Relaxed structures: P-6m2 NbN(10-10) on Pnma Ca2Si(100)

10 cells of NbN(10-10) on 2 of Ca2Si(100), with [1-21-9] along [001]; the film is strained by +3.6% and −1.3% in the plane and −0.6% along its normal. The learned potential PET-MAD placed the film on the substrate, for up to three pairs of terminations. DFT then relaxed up to 6 Å on each side of the interface, with the rest of the substrate held and the rest of the film rigid, and the same atoms of each slab alone.

The interface (48 Ca, 50 N, 50 Nb and 24 Si atoms), relaxed in r2SCAN+rVV10:
172
Lattice="0 8.9982 0 -9.618 0 0 0 0 48" pbc="T T F"
Ca -8.418 7.293 6.553
Ca -3.609 7.293 6.553
Ca -8.423 3.648 7.026
Ca -3.614 3.648 7.026
Si -6.013 5.552 7.669
Si -1.204 5.552 7.669
Si -8.417 0.95 8.084
Si -3.608 0.95 8.084
Ca -6.011 8.471 8.722
Ca -1.202 8.471 8.722
Ca -6.009 2.896 9.608
Ca -1.2 2.896 9.608
Ca -8.412 6.114 9.97
Ca -3.603 6.114 9.97
Ca -8.416 0.677 11.048
Ca -3.607 0.677 11.048
Si -6.011 8.062 11.708
Si -1.202 8.062 11.708
Si -8.416 3.563 11.755
Si -3.607 3.563 11.755
Ca -6.011 5.175 12.457
Ca -1.202 5.175 12.457
Ca -6.011 1.607 13.483
Ca -1.202 1.607 13.483
Ca -8.416 7.391 13.774
Ca -3.607 7.391 13.774
Ca -8.416 3.823 14.801
Ca -3.607 3.823 14.801
Si -8.416 0.936 15.55
Si -3.607 0.936 15.55
Si -6.011 5.436 15.503
Si -1.202 5.436 15.503
Ca -6.011 8.322 16.252
Ca -1.202 8.322 16.252
Ca -6.011 2.892 17.278
Ca -1.202 2.892 17.278
Ca -8.416 6.106 17.569
Ca -3.607 6.106 17.569
Ca -8.416 0.676 18.596
Ca -3.607 0.676 18.596
Si -8.416 3.563 19.345
Si -3.607 3.563 19.345
Si -6.011 8.062 19.298
Si -1.202 8.062 19.298
Ca -6.011 5.175 20.047
Ca -1.202 5.175 20.047
Ca -6.011 1.607 21.073
Ca -1.202 1.607 21.073
Ca -8.416 7.391 21.364
Ca -3.607 7.391 21.364
Ca -8.416 3.823 22.391
Ca -3.607 3.823 22.391
Si -8.414 0.943 23.011
Si -3.604 0.952 23.016
Si -6.011 5.436 23.093
Si -1.202 5.436 23.093
Ca -6.005 8.321 23.732
Ca -1.203 8.32 23.734
Ca -6.016 3.032 25.016
Ca -1.185 3.049 25.027
Ca -8.389 6.087 25.331
Ca -3.594 6.076 25.416
Ca -3.6 0.544 26.065
Ca -8.42 0.563 26.063
Si -1.185 7.926 26.622
Si -6.02 7.981 26.627
Si -3.601 3.418 26.983
Si -8.396 3.46 26.989
Ca -0.942 5.408 28.287
Ca -6.07 5.459 28.309
Ca -6.034 1.645 28.431
Ca -1.227 1.594 28.464
N -1.727 0.165 30.592
N -4.673 1.036 30.591
N -7.456 1.888 30.595
N -0.811 2.808 30.57
N -6.522 4.616 30.573
N -9.48 5.526 30.568
N -2.68 6.387 30.621
N -5.605 7.27 30.623
N -3.676 3.715 30.703
N -8.474 8.22 30.691
Nb -8.475 3.711 31.209
Nb -3.671 8.209 31.232
Nb -6.555 0.093 31.308
Nb -9.416 1.001 31.304
Nb -2.734 1.921 31.312
Nb -5.585 2.831 31.34
Nb -1.76 4.606 31.324
Nb -4.605 5.516 31.317
Nb -7.524 6.426 31.283
Nb -0.787 7.328 31.273
N -3.195 0.557 32.984
N -6.072 1.461 33.011
N -8.95 2.37 32.974
N -2.217 3.259 33.016
N -5.117 4.17 33.023
N -8.002 5.058 32.967
N -1.257 5.967 32.998
N -4.138 6.872 32.994
N -7.032 7.755 33.009
N -0.307 8.664 33.002
Nb -7.997 0.566 33.844
Nb -1.261 1.463 33.843
Nb -7.042 3.267 33.835
Nb -0.291 4.161 33.831
Nb -6.075 5.964 33.845
Nb -8.957 6.86 33.836
Nb -2.228 7.765 33.831
Nb -5.102 8.659 33.837
Nb -4.146 2.361 33.853
Nb -3.184 5.066 33.852
N -1.742 0.114 35.538
N -4.627 1.014 35.538
N -7.513 1.914 35.538
N -0.78 2.814 35.538
N -3.665 3.713 35.538
N -6.551 4.613 35.538
N -9.436 5.513 35.538
N -2.704 6.413 35.538
N -5.589 7.313 35.538
N -8.474 8.213 35.538
Nb -6.555 0.114 36.381
Nb -9.44 1.014 36.381
Nb -2.707 1.914 36.381
Nb -5.593 2.813 36.381
Nb -8.478 3.713 36.381
Nb -1.746 4.613 36.381
Nb -4.631 5.513 36.381
Nb -7.516 6.413 36.381
Nb -0.784 7.313 36.381
Nb -3.669 8.213 36.381
N -3.19 0.565 38.078
N -6.075 1.465 38.078
N -8.96 2.365 38.078
N -2.228 3.265 38.078
N -5.113 4.165 38.078
N -7.999 5.064 38.078
N -1.266 5.964 38.078
N -4.151 6.864 38.078
N -7.037 7.764 38.078
N -0.304 8.664 38.078
Nb -7.998 0.565 38.93
Nb -1.265 1.465 38.93
Nb -4.151 2.365 38.93
Nb -7.036 3.264 38.93
Nb -0.303 4.164 38.93
Nb -3.189 5.064 38.93
Nb -6.074 5.964 38.93
Nb -8.96 6.864 38.93
Nb -2.227 7.763 38.93
Nb -5.112 8.663 38.93
N -1.744 0.114 40.617
N -4.629 1.014 40.617
N -7.514 1.914 40.617
N -0.782 2.814 40.617
N -3.667 3.713 40.617
N -6.553 4.613 40.617
N -9.438 5.513 40.617
N -2.706 6.413 40.617
N -5.591 7.313 40.617
N -8.476 8.213 40.617
Nb -6.552 0.118 41.423
Nb -9.437 1.018 41.423
Nb -2.704 1.917 41.423
Nb -5.59 2.817 41.423
Nb -8.475 3.717 41.423
Nb -1.743 4.617 41.423
Nb -4.628 5.517 41.423
Nb -7.513 6.416 41.423
Nb -0.781 7.316 41.423
Nb -3.666 8.216 41.423

The strained slab of P-6m2 NbN(10-10) alone (50 N and 50 Nb atoms), relaxed in r2SCAN+rVV10:
100
Lattice="0 8.9982 0 -9.618 0 0 0 0 24" pbc="T T F"
N -1.735 0.115 6.653
N -4.621 1.015 6.653
N -7.506 1.915 6.653
N -0.774 2.815 6.653
N -3.659 3.715 6.653
N -6.545 4.614 6.653
N -9.43 5.514 6.653
N -2.697 6.414 6.653
N -5.583 7.314 6.653
N -8.468 8.214 6.653
Nb -6.545 0.115 7.231
Nb -9.43 1.015 7.231
Nb -2.698 1.915 7.231
Nb -5.583 2.815 7.231
Nb -8.469 3.715 7.231
Nb -1.736 4.614 7.231
Nb -4.622 5.514 7.231
Nb -7.507 6.414 7.231
Nb -0.774 7.314 7.231
Nb -3.66 8.214 7.231
N -3.178 0.565 8.988
N -6.064 1.465 8.988
N -8.949 2.365 8.988
N -2.217 3.264 8.988
N -5.102 4.164 8.988
N -7.987 5.064 8.988
N -1.255 5.964 8.988
N -4.14 6.864 8.988
N -7.026 7.763 8.988
N -0.293 8.663 8.988
Nb -7.987 0.565 9.815
Nb -1.255 1.465 9.815
Nb -4.14 2.365 9.815
Nb -7.025 3.264 9.815
Nb -0.293 4.164 9.815
Nb -3.178 5.064 9.815
Nb -6.064 5.964 9.815
Nb -8.949 6.864 9.815
Nb -2.216 7.763 9.815
Nb -5.102 8.663 9.815
N -1.734 0.115 11.514
N -4.62 1.015 11.514
N -7.505 1.915 11.514
N -0.772 2.814 11.514
N -3.658 3.714 11.514
N -6.543 4.614 11.514
N -9.429 5.514 11.514
N -2.696 6.414 11.514
N -5.582 7.313 11.514
N -8.467 8.213 11.514
Nb -6.547 0.115 12.358
Nb -9.433 1.015 12.358
Nb -2.7 1.914 12.358
Nb -5.585 2.814 12.358
Nb -8.471 3.714 12.358
Nb -1.738 4.614 12.358
Nb -4.624 5.514 12.358
Nb -7.509 6.413 12.358
Nb -0.776 7.313 12.358
Nb -3.662 8.213 12.358
N -3.182 0.566 14.054
N -6.067 1.466 14.054
N -8.953 2.366 14.054
N -2.22 3.265 14.054
N -5.106 4.165 14.054
N -7.991 5.065 14.054
N -1.258 5.965 14.054
N -4.144 6.865 14.054
N -7.029 7.764 14.054
N -0.297 8.664 14.054
Nb -7.99 0.566 14.906
Nb -1.258 1.465 14.906
Nb -4.143 2.365 14.906
Nb -7.028 3.265 14.906
Nb -0.296 4.165 14.906
Nb -3.181 5.065 14.906
Nb -6.067 5.965 14.906
Nb -8.952 6.864 14.906
Nb -2.22 7.764 14.906
Nb -5.105 8.664 14.906
N -1.736 0.115 16.593
N -4.622 1.015 16.593
N -7.507 1.915 16.593
N -0.774 2.814 16.593
N -3.66 3.714 16.593
N -6.545 4.614 16.593
N -9.431 5.514 16.593
N -2.698 6.414 16.593
N -5.583 7.314 16.593
N -8.469 8.213 16.593
Nb -6.544 0.118 17.399
Nb -9.43 1.018 17.399
Nb -2.697 1.918 17.399
Nb -5.582 2.818 17.399
Nb -8.468 3.718 17.399
Nb -1.735 4.617 17.399
Nb -4.62 5.517 17.399
Nb -7.506 6.417 17.399
Nb -0.773 7.317 17.399
Nb -3.659 8.217 17.399
